Computed properties of Pb4Sb2O (I4mm)

This crystal was modelled from Sr4Sb2O (I4mm; itself a constructed crystal) by replacing Sr by Pb.

r2SCAN: meta-GGA DFT (VASP), gave the structure
PBEsol: plane-wave DFT (VASP), relaxed for itself
SevenNet-0: machine-learned potential, relaxed for itself
TM: meta-GGA DFT (VASP), relaxed for itself

Computing times, on virtual CPUs of a shared AMD EPYC server
Method | k-points | One run
r2SCAN (VASP) | 8×8×8 | not given
r2SCAN (GPAW) | 8×8×8 | 23 min on 8 CPUs
PBEsol (VASP) | 8×8×8 | not given
LAK (VASP) | 8×8×8 | not given
TM (VASP) | 8×8×8 | not given
HSE06 (VASP) | 4×4×4 | not given
SevenNet-0 | n/a | under 1 s on 1 CPU
One run is the wall time to compute the 7-atom cell from scratch, at fixed geometry with those k-points, plus any analysis of its bands, orbitals and charges, which differs between methods.

TM is Tao and Mo's meta-GGA, which comes from an expansion of the density matrix. The density of states is a broadened average over interpolated bands, and can be 20% or more from the value at the Fermi level itself.

The crystal is tetragonal (I4mm). Its primitive cell in POSCAR format:
Pb4Sb2O
1.0
0 -4.8686 0
-4.8686 0 0
2.4343 -2.4343 -8.5123
O Pb Sb
1 4 2
Direct
0.1418 0.8582 0.7165
0.0032 0.9968 0.9936
0.3455 0.6545 0.309
0.6695 0.8305 0.6609
0.1695 0.3305 0.6609
0.5218 0.4782 0.9565
0.8014 0.1986 0.3972

Formation energy (eV/atom): r2SCAN gives −0.304, PBEsol gives −0.252, SevenNet-0 gives −0.214, TM gives −0.272
Volume per atom (Å³): r2SCAN gives 28.82, PBEsol gives 27.69, SevenNet-0 gives 29.37, TM gives 27.75
Density of states within 0.4 eV of E_F (states/eV per atom): r2SCAN gives 0.17, PBEsol gives 0.24, TM gives 0.22

It has no band gap in r2SCAN, and the states at the Fermi level are mainly Pb p and Sb p.

At 0 K, SevenNet-0 finds it unstable, with imaginary vibration at the zone centre (down to 37i cm⁻¹).